Relaxed point defects in LaSr3C2N4F5 (P1)

Each is one defect in a periodic cell, named by the atoms that it adds and removes. Nearby atoms may have rearranged, and its site needn't be the most stable one. Unless it was free, the lattice is the bulk crystal's, which may come from another functional.

Y in place of one Sr atom (C8F20La4N16Sr11Y, charge +1), relaxed in r2SCAN+rVV10:
60
Lattice="5.8206 5.2365 -5.7779 -5.853 5.7235 -5.3239 5.375 7.3157 7.4049" pbc="T T T"
F 0.759 10.209 -9.152
C -2.68 8.615 -8.031
Sr 2.514 11.454 -7.913
N 3.543 9.058 -7.456
F 0.943 7.735 -6.543
N 3.364 15.5 -6.346
Y 5.743 5.484 -5.667
Sr -0.124 5.7 -5.462
C -3.154 5.728 -5.416
N 1.921 11.092 -5.358
La 2.595 8.665 -5.123
N 3.517 6.164 -5.023
N -2.528 6.514 -4.708
Sr 5.446 11.997 -4.687
F 4.732 9.608 -4.57
C 2.483 11.909 -4.624
F 6.355 7.108 -4.224
F -1.301 9.889 -4.21
F 0.798 7.398 -3.899
N 3.02 12.739 -3.887
F 0.889 4.634 -3.453
F 4.376 16.459 -3.471
F 6.023 13.947 -3.269
N 2.72 8.694 -2.608
F 6.419 11.011 -2.621
C -2.704 3.022 -2.507
Sr 2.565 6.037 -2.386
Sr 5.593 8.741 -2.399
F 0.543 11.213 -2.376
N -3.371 8.829 -2.348
Sr -0.194 8.946 -2.212
N 3.484 3.634 -1.783
C 2.965 9.455 -1.666
Sr 8.226 12.171 -1.555
N 2.448 15.17 -1.564
F 4.726 6.69 -1.423
C -2.93 9.552 -1.449
Sr 2.256 12.549 -1.31
Sr 5.332 15.237 -1.344
F -1.198 6.963 -1.208
F 0.916 2.046 -0.975
N 3.267 10.198 -0.739
F 4.389 13.256 -0.317
F 6.544 8.535 -0.169
F 0.81 8.643 -0.058
N 1.944 5.708 0.176
La 2.46 3.258 0.463
C 2.512 6.507 0.922
Sr 5.471 6.504 0.896
N 7.527 11.954 1.002
La 8.139 9.47 1.268
N 1.531 12.279 1.298
La 2.19 9.758 1.5
N 3.059 7.317 1.677
C 8.206 12.711 1.688
F 4.26 10.75 2.211
F 6.253 8.289 2.482
N 2.303 9.52 4.05
Sr 5.351 9.774 4.202
F 4.503 7.687 5.431

Y in place of one Sr atom (C8F20La4N16Sr11Y, charge -3), loosely relaxed in r2SCAN+rVV10:
60
Lattice="5.8206 5.2365 -5.7779 -5.853 5.7235 -5.3239 5.375 7.3157 7.4049" pbc="T T T"
F 0.522 10.263 -9.013
Sr 2.418 11.474 -7.949
N 3.372 9.168 -7.468
F 0.915 7.736 -6.569
N 3.432 15.432 -6.35
Y 5.715 5.516 -5.78
Sr -0.114 5.674 -5.471
C -3.392 6.126 -5.352
N 1.936 11.075 -5.282
N 3.45 6.21 -5.068
La 2.712 8.477 -5.133
N -2.415 6.576 -4.553
Sr 5.493 12.074 -4.592
F 4.717 9.727 -4.472
C 2.495 11.892 -4.539
F -1.335 9.858 -4.208
F 6.289 7.128 -4.114
F 0.763 7.428 -3.897
N 3.023 12.724 -3.794
F 4.415 16.249 -3.434
F 0.757 4.714 -3.296
F 6.146 13.94 -3.133
C 3.116 2.898 -2.701
N 2.749 8.63 -2.567
C -2.632 3.058 -2.524
Sr 2.645 5.975 -2.491
F 6.516 11.063 -2.502
Sr 5.612 8.792 -2.403
N -3.431 8.857 -2.351
F 0.483 11.143 -2.362
Sr -0.259 8.872 -2.245
N 3.568 3.611 -1.815
C 2.938 9.476 -1.687
C -2.931 9.537 -1.456
N 2.24 15.205 -1.529
F 4.776 6.687 -1.437
Sr 5.28 15.265 -1.336
F -1.284 6.998 -1.089
Sr 1.945 12.64 -1.097
F 0.236 2.48 -0.881
N 3.186 10.301 -0.816
F 4.258 13.335 -0.323
F 6.511 8.513 -0.197
F 0.714 8.751 -0.028
N 1.912 5.711 0.122
La 2.363 2.968 0.394
Sr 5.473 6.426 0.886
C 2.513 6.476 0.879
N 7.603 11.899 0.999
La 8.046 9.625 1.263
C 8.651 12.703 1.261
La 2.219 9.896 1.526
N 3.09 7.261 1.645
N 1.749 12.172 1.648
F 4.513 10.617 2.014
F 6.208 8.227 2.411
N 2.633 9.476 4.039
Sr 5.387 9.793 4.119
Sr 2.704 6.923 4.346
F 5.378 7.508 5.045

Y in place of one Sr atom (C8F20La4N16Sr11Y, atomic moments summing to 0.7 μB), loosely relaxed in r2SCAN+rVV10:
60
Lattice="5.8206 5.2365 -5.7779 -5.853 5.7235 -5.3239 5.375 7.3157 7.4049" pbc="T T T"
F 0.711 10.21 -9.066
C -2.674 8.59 -8.025
Sr 2.514 11.47 -7.942
N 3.527 9.089 -7.456
F 0.96 7.72 -6.554
N 3.387 15.52 -6.321
Sr -0.149 5.679 -5.495
C -3.304 5.935 -5.304
N 1.928 11.084 -5.347
La 2.614 8.641 -5.136
N 3.545 6.173 -5.042
Sr 5.485 12.011 -4.669
N -2.391 6.551 -4.648
C 2.499 11.899 -4.616
F 4.703 9.648 -4.525
F 6.35 7.133 -4.155
F -1.288 9.88 -4.205
F 0.825 7.367 -3.919
N 3.043 12.728 -3.882
F 0.913 4.615 -3.486
F 4.392 16.435 -3.461
F 6.026 13.956 -3.262
N 2.704 8.655 -2.607
F 6.438 11.026 -2.593
C -2.694 3.047 -2.512
Sr 2.595 5.996 -2.398
Sr 5.611 8.755 -2.385
F 0.559 11.18 -2.37
N -3.364 8.858 -2.321
Sr -0.189 8.902 -2.246
N 3.519 3.608 -1.788
C 2.969 9.425 -1.678
Sr 8.272 12.189 -1.564
N 2.425 15.145 -1.552
F 4.733 6.698 -1.41
C -2.913 9.575 -1.426
Sr 2.255 12.532 -1.274
Sr 5.345 15.248 -1.346
F -1.195 6.966 -1.18
F 0.687 2.276 -0.953
N 3.293 10.176 -0.766
F 4.436 13.229 -0.385
F 6.564 8.53 -0.157
F 0.791 8.68 -0.066
Y 0.05 0.246 0.083
N 1.968 5.687 0.173
La 2.464 3.138 0.476
C 2.527 6.501 0.91
Sr 5.475 6.488 0.906
N 7.569 11.945 0.988
La 8.167 9.465 1.277
N 1.646 12.302 1.327
La 2.163 9.841 1.492
N 3.062 7.328 1.658
C 8.243 12.712 1.674
F 4.323 10.693 2.155
F 6.269 8.25 2.483
N 2.337 9.537 4.042
Sr 5.347 9.763 4.168
F 4.578 7.664 5.367

Y in place of one Sr atom (C8F20La4N16Sr11Y, charge -1), loosely relaxed in r2SCAN+rVV10:
60
Lattice="5.8206 5.2365 -5.7779 -5.853 5.7235 -5.3239 5.375 7.3157 7.4049" pbc="T T T"
F 0.993 10.379 -8.718
C -2.64 8.589 -7.997
Y 2.815 11.424 -7.598
N 3.604 9.157 -7.433
F 1.037 7.578 -6.645
C 2.726 5.384 -5.639
Sr 5.715 5.528 -5.617
Sr -0.15 5.68 -5.497
N 1.821 11.004 -5.51
C -3.098 5.641 -5.263
C 2.676 12.026 -5.269
La 2.409 8.765 -5.107
N 3.269 6.186 -4.871
Sr 5.319 12.026 -4.684
N -2.57 6.429 -4.469
F 4.482 9.724 -4.395
F 6.262 7.507 -4.308
F 0.496 7.571 -4.073
F -1.362 9.994 -4.121
N 2.804 12.753 -4.136
F 0.817 4.681 -3.446
F 4.444 16.249 -3.398
F 6.196 13.782 -3.107
F 6.41 10.966 -2.656
C -2.638 3.155 -2.52
N 2.473 8.572 -2.537
Sr 5.522 8.755 -2.366
Sr 2.498 5.975 -2.308
N -3.264 8.571 -2.259
Sr -0.24 8.959 -2.213
F 0.486 11.207 -2.235
N 3.582 3.59 -1.751
C 2.843 9.368 -1.673
F -0.82 6.682 -1.521
Sr 8.125 12.251 -1.54
N 2.42 15.169 -1.527
C -2.933 9.444 -1.438
Sr 2.308 12.524 -1.438
F 4.615 6.749 -1.345
Sr 5.413 15.34 -1.347
F 1.08 2.121 -1.065
N 9.122 9.819 -1.116
N 3.263 10.144 -0.819
F 4.439 13.277 -0.402
F 6.374 8.712 -0.133
F 0.646 8.734 0.025
N 1.896 5.651 0.255
La 2.488 3.193 0.523
Sr 5.675 6.494 0.908
C 2.51 6.462 0.955
N 7.529 11.915 1.005
La 8.183 9.347 1.261
N 1.729 12.192 1.345
La 2.259 9.705 1.48
N 3.099 7.283 1.662
F 4.356 10.678 2.123
F 6.224 8.256 2.552
N 2.367 9.682 4.017
Sr 5.391 9.764 4.197
F 4.402 7.797 5.281

Y in place of one Sr atom (C8F20La4N16Sr11Y, charge +1), loosely relaxed in HSE06:
60
Lattice="5.8206 5.2365 -5.7779 -5.853 5.7235 -5.3239 5.375 7.3157 7.4049" pbc="T T T"
F 0.752 10.22 -9.147
C -2.671 8.61 -8.04
Sr 2.553 11.428 -7.912
N 3.529 9.036 -7.461
F 0.936 7.762 -6.542
N 3.329 15.48 -6.357
Y 5.741 5.491 -5.666
Sr -0.118 5.705 -5.462
C -3.156 5.717 -5.419
N 1.928 11.092 -5.362
La 2.602 8.655 -5.122
N 3.513 6.171 -5.036
N -2.529 6.501 -4.72
Sr 5.453 12.005 -4.678
F 4.711 9.629 -4.572
C 2.48 11.912 -4.633
F 6.331 7.123 -4.255
F -1.296 9.883 -4.21
F 0.797 7.413 -3.901
N 3.009 12.743 -3.902
F 4.365 16.485 -3.475
F 0.872 4.645 -3.432
F 6.006 13.985 -3.275
N 2.737 8.691 -2.609
F 6.405 11.027 -2.596
C -2.708 3.003 -2.51
Sr 2.576 6.034 -2.378
Sr 5.597 8.738 -2.404
N -3.378 8.81 -2.357
F 0.536 11.232 -2.36
Sr -0.179 8.953 -2.202
N 3.464 3.632 -1.794
C 2.961 9.451 -1.668
Sr 8.242 12.159 -1.551
N 2.485 15.163 -1.571
C -2.947 9.531 -1.458
F 4.725 6.69 -1.416
Sr 2.283 12.548 -1.31
Sr 5.339 15.245 -1.334
F -1.18 6.96 -1.211
F 0.935 2.04 -0.982
N 3.236 10.194 -0.742
F 4.416 13.248 -0.322
F 6.529 8.554 -0.16
F 0.813 8.637 -0.054
N 1.947 5.687 0.189
La 2.47 3.25 0.457
C 2.509 6.489 0.926
Sr 5.472 6.513 0.903
N 7.53 11.953 1.012
La 8.137 9.476 1.272
N 1.531 12.269 1.303
La 2.201 9.739 1.497
N 3.05 7.303 1.671
C 8.206 12.713 1.687
F 4.26 10.751 2.213
F 6.251 8.32 2.491
N 2.308 9.506 4.046
Sr 5.348 9.788 4.216
F 4.501 7.699 5.438

Y in place of one Sr atom (C8F20La4N16Sr11Y, charge -1), relaxed in HSE06:
60
Lattice="5.8206 5.2365 -5.7779 -5.853 5.7235 -5.3239 5.375 7.3157 7.4049" pbc="T T T"
F 0.538 10.157 -9.09
C -2.611 8.624 -8.025
Sr 2.363 11.47 -7.919
N 3.507 9.164 -7.481
F 0.876 7.851 -6.497
Y 5.5 5.34 -5.699
Sr -0.022 5.69 -5.433
C -3.157 5.894 -5.407
N 1.921 11.074 -5.328
N 3.366 6.192 -5.163
La 2.717 8.5 -5.138
N -2.525 6.657 -4.686
Sr 5.41 11.922 -4.717
F 4.911 9.484 -4.644
C 2.493 11.891 -4.608
F 6.351 6.996 -4.177
F -1.468 9.978 -4.138
N 3.05 12.713 -3.885
F 0.816 7.444 -3.81
F 5.13 16.008 -3.756
F 0.813 4.633 -3.341
F 6.192 13.565 -3.045
F 6.388 10.887 -2.652
N 2.894 8.67 -2.584
C -2.753 3.129 -2.511
Sr 2.647 5.987 -2.47
F 0.558 11.197 -2.367
Sr 5.601 8.667 -2.33
N -3.47 8.83 -2.328
Sr -0.291 8.964 -2.235
N 3.304 3.607 -1.713
C 2.931 9.448 -1.632
N 2.773 15.227 -1.619
Sr 8.025 12.267 -1.532
F 4.806 6.61 -1.36
Sr 2.257 12.631 -1.337
Sr 5.388 15.117 -1.327
F -1.308 6.993 -1.227
F 0.708 2.127 -0.946
N 3.023 10.216 -0.69
F 4.434 13.17 -0.294
F 6.584 8.63 -0.081
F 0.569 8.723 0.016
N 1.945 5.822 0.134
La 2.26 3.308 0.486
C 2.509 6.637 0.865
Sr 5.51 6.603 0.994
N 7.426 11.879 1.006
La 8.41 9.732 1.208
N 1.549 12.454 1.292
La 1.941 9.902 1.54
N 3.047 7.455 1.605
C 8.504 12.308 1.649
F 4.1 10.804 2.242
F 6.333 8.306 2.668
C 2.871 3.903 3.796
N 2.239 9.623 4.066
Sr 5.229 9.785 4.194
N 3.398 4.68 4.569
F 4.485 7.671 5.273

Y in place of one Sr atom (C8F20La4N16Sr11Y, charge -2, atomic moments summing to 0.5 μB), relaxed in HSE06:
60
Lattice="5.8206 5.2365 -5.7779 -5.853 5.7235 -5.3239 5.375 7.3157 7.4049" pbc="T T T"
F 0.569 10.174 -9.103
C -2.65 8.575 -8.003
Sr 2.36 11.477 -7.931
F 0.852 7.875 -6.512
Y 5.465 5.359 -5.73
Sr 0.021 5.675 -5.474
C -3.154 5.89 -5.422
N 1.915 11.114 -5.362
N 3.358 6.258 -5.251
La 2.766 8.477 -5.156
N -2.52 6.653 -4.704
Sr 5.431 11.93 -4.707
F 4.948 9.515 -4.632
C 2.501 11.897 -4.618
F 6.349 7.034 -4.2
F -1.446 9.966 -4.156
N 3.072 12.687 -3.868
F 0.81 7.412 -3.822
F 5.138 16 -3.755
F 0.825 4.637 -3.345
F 6.17 13.583 -3.04
Sr 2.733 5.946 -2.598
N 2.9 8.65 -2.566
F 6.406 10.911 -2.633
C -2.741 3.152 -2.54
N -3.449 8.844 -2.353
F 0.576 11.139 -2.405
Sr 5.617 8.686 -2.339
Sr -0.261 8.919 -2.26
N -2.271 3.955 -1.759
N 3.404 3.583 -1.725
C 2.936 9.423 -1.612
N 2.607 15.142 -1.562
Sr 8.038 12.292 -1.473
F 4.854 6.596 -1.407
Sr 2.232 12.589 -1.35
Sr 5.342 15.157 -1.32
F -1.31 6.994 -1.216
F 0.752 2.176 -0.989
N 3.023 10.196 -0.671
F 4.429 13.171 -0.323
F 6.572 8.623 -0.089
F 0.552 8.74 0.016
N 1.957 5.817 0.089
La 2.274 3.313 0.462
C 2.509 6.64 0.819
Sr 5.512 6.58 0.962
N 7.427 11.838 1.003
La 8.408 9.783 1.242
N 1.553 12.45 1.276
La 1.933 9.904 1.543
N 3.035 7.461 1.564
C 8.544 12.284 1.674
F 4.099 10.802 2.231
F 6.252 8.2 2.659
C 2.887 3.915 3.779
N 2.207 9.642 4.058
Sr 5.276 9.778 4.146
N 3.401 4.69 4.561
F 4.542 7.689 5.212

Y in place of one Sr atom (C8F20La4N16Sr11Y, charge -3), loosely relaxed in HSE06:
60
Lattice="5.8206 5.2365 -5.7779 -5.853 5.7235 -5.3239 5.375 7.3157 7.4049" pbc="T T T"
F 0.524 10.268 -9.004
Sr 2.46 11.458 -7.949
N 3.357 9.142 -7.46
F 0.914 7.754 -6.566
N 3.395 15.439 -6.365
Y 5.722 5.526 -5.796
Sr -0.105 5.689 -5.47
C -3.407 6.111 -5.334
N 1.933 11.085 -5.293
N 3.453 6.223 -5.08
La 2.7 8.494 -5.126
N -2.408 6.547 -4.569
C 2.497 11.9 -4.561
Sr 5.492 12.077 -4.581
F 4.707 9.736 -4.475
F -1.325 9.851 -4.201
F 6.27 7.149 -4.133
F 0.778 7.442 -3.876
N 3.031 12.729 -3.828
F 4.41 16.234 -3.432
F 0.756 4.712 -3.3
F 6.166 13.949 -3.107
C 3.096 2.885 -2.713
N 2.772 8.632 -2.558
C -2.619 3.041 -2.521
Sr 2.645 5.97 -2.476
F 6.498 11.055 -2.499
N -3.425 8.834 -2.351
Sr 5.616 8.786 -2.407
F 0.478 11.147 -2.362
Sr -0.257 8.884 -2.226
N 3.526 3.597 -1.825
C 2.934 9.47 -1.673
C -2.945 9.528 -1.463
N 2.24 15.192 -1.541
F 4.771 6.688 -1.43
Sr 8.508 12.163 -1.412
Sr 5.262 15.276 -1.323
F -1.25 6.988 -1.103
Sr 1.957 12.621 -1.095
F 0.28 2.481 -0.907
N 3.151 10.29 -0.799
F 4.266 13.332 -0.33
F 6.507 8.546 -0.202
F 0.702 8.772 0.003
N 1.913 5.71 0.132
La 2.375 2.938 0.399
Sr 5.478 6.425 0.88
C 2.513 6.47 0.886
N 7.614 11.904 1.009
La 8.053 9.624 1.256
C 8.657 12.705 1.267
La 2.218 9.913 1.536
N 3.089 7.251 1.647
N 1.722 12.172 1.643
F 4.498 10.645 2.014
F 6.206 8.236 2.391
N 2.672 9.474 4.033
Sr 5.392 9.793 4.101
F 5.381 7.514 5.038

Y in place of one Sr atom (C8F20La4N16Sr11Y, atomic moments summing to 0.7 μB), loosely relaxed in HSE06:
60
Lattice="5.8206 5.2365 -5.7779 -5.853 5.7235 -5.3239 5.375 7.3157 7.4049" pbc="T T T"
F 0.69 10.223 -9.051
C -2.671 8.583 -8.03
Sr 2.546 11.449 -7.944
N 3.507 9.067 -7.461
F 0.95 7.749 -6.543
N 3.359 15.499 -6.333
Sr -0.149 5.678 -5.494
C -3.325 5.916 -5.299
N 1.934 11.089 -5.347
N 3.537 6.182 -5.054
La 2.616 8.643 -5.125
N -2.403 6.538 -4.672
Sr 5.483 12.014 -4.669
C 2.498 11.906 -4.625
F 4.684 9.672 -4.514
F 6.339 7.155 -4.179
F -1.286 9.878 -4.198
F 0.817 7.392 -3.912
N 3.036 12.736 -3.899
F 0.907 4.629 -3.478
F 4.384 16.448 -3.467
F 6.03 13.983 -3.276
N 2.722 8.65 -2.603
F 6.431 11.031 -2.579
C -2.699 3.028 -2.517
Sr 2.609 5.994 -2.387
Sr 5.611 8.753 -2.386
F 0.552 11.192 -2.355
N -3.361 8.836 -2.329
Sr -0.178 8.916 -2.231
N 3.494 3.603 -1.793
C 2.967 9.419 -1.676
Sr 8.287 12.176 -1.557
N 2.455 15.137 -1.556
F 4.736 6.704 -1.4
C -2.924 9.553 -1.434
Sr 2.278 12.53 -1.265
Sr 5.345 15.245 -1.341
F -1.176 6.963 -1.191
F 0.725 2.271 -0.964
N 3.267 10.171 -0.765
F 4.459 13.218 -0.387
F 6.55 8.56 -0.154
F 0.796 8.686 -0.06
Y 0.053 0.249 0.081
N 1.967 5.673 0.182
La 2.475 3.127 0.463
C 2.523 6.485 0.913
Sr 5.479 6.499 0.909
N 7.577 11.945 0.994
La 8.158 9.473 1.276
N 1.625 12.284 1.339
La 2.189 9.834 1.491
N 3.057 7.31 1.655
C 8.244 12.717 1.67
F 4.322 10.692 2.155
F 6.268 8.275 2.484
N 2.345 9.523 4.035
Sr 5.347 9.776 4.177
F 4.587 7.664 5.371
